Relaxed crystal structures

LiMgAuSn (F-43m), relaxed in r2SCAN:
{"group": "F-43m", "cell": {"a": 6.626}, "sites": [["Mg", "4a", 0, 0, 0], ["Sn", "4b", 0.5, 0.5, 0.5], ["Au", "4c", 0.25, 0.25, 0.25], ["Li", "4d", 0.75, 0.75, 0.75]]}

Cs2Au4Be (F-43m), relaxed in r2SCAN:
{"group": "F-43m", "cell": {"a": 9.237}, "sites": [["Be", "4a", 0, 0, 0], ["Cs", "4b", 0.5, 0.5, 0.5], ["Cs", "4d", 0.75, 0.75, 0.75], ["Au", "16e", 0.1402, 0.1402, 0.1402]]}

CsBaPtAu (F-43m), relaxed in r2SCAN:
{"group": "F-43m", "cell": {"a": 7.967}, "sites": [["Cs", "4a", 0, 0, 0], ["Ba", "4b", 0.5, 0.5, 0.5], ["Au", "4c", 0.25, 0.25, 0.25], ["Pt", "4d", 0.75, 0.75, 0.75]]}

CsBaPtAu (F-43m), relaxed in r2SCANh:
{"group": "F-43m", "cell": {"a": 7.978}, "sites": [["Cs", "4a", 0, 0, 0], ["Ba", "4b", 0.5, 0.5, 0.5], ["Au", "4c", 0.25, 0.25, 0.25], ["Pt", "4d", 0.75, 0.75, 0.75]]}

CsRbAgAu (F-43m), relaxed in r2SCAN:
{"group": "F-43m", "cell": {"a": 8.527}, "sites": [["Cs", "4a", 0, 0, 0], ["Rb", "4b", 0.5, 0.5, 0.5], ["Au", "4c", 0.25, 0.25, 0.25], ["Ag", "4d", 0.75, 0.75, 0.75]]}

HfAuAl (F-43m), relaxed in r2SCANh:
{"group": "F-43m", "cell": {"a": 6.243}, "sites": [["Hf", "4a", 0, 0, 0], ["Al", "4b", 0.5, 0.5, 0.5], ["Au", "4c", 0.25, 0.25, 0.25]]}

HfAuGa (F-43m), relaxed in r2SCANh:
{"group": "F-43m", "cell": {"a": 6.217}, "sites": [["Hf", "4a", 0, 0, 0], ["Ga", "4b", 0.5, 0.5, 0.5], ["Au", "4c", 0.25, 0.25, 0.25]]}

TiAuGa (F-43m), relaxed in r2SCANh:
{"group": "F-43m", "cell": {"a": 6.034}, "sites": [["Ti", "4a", 0, 0, 0], ["Ga", "4b", 0.5, 0.5, 0.5], ["Au", "4c", 0.25, 0.25, 0.25]]}
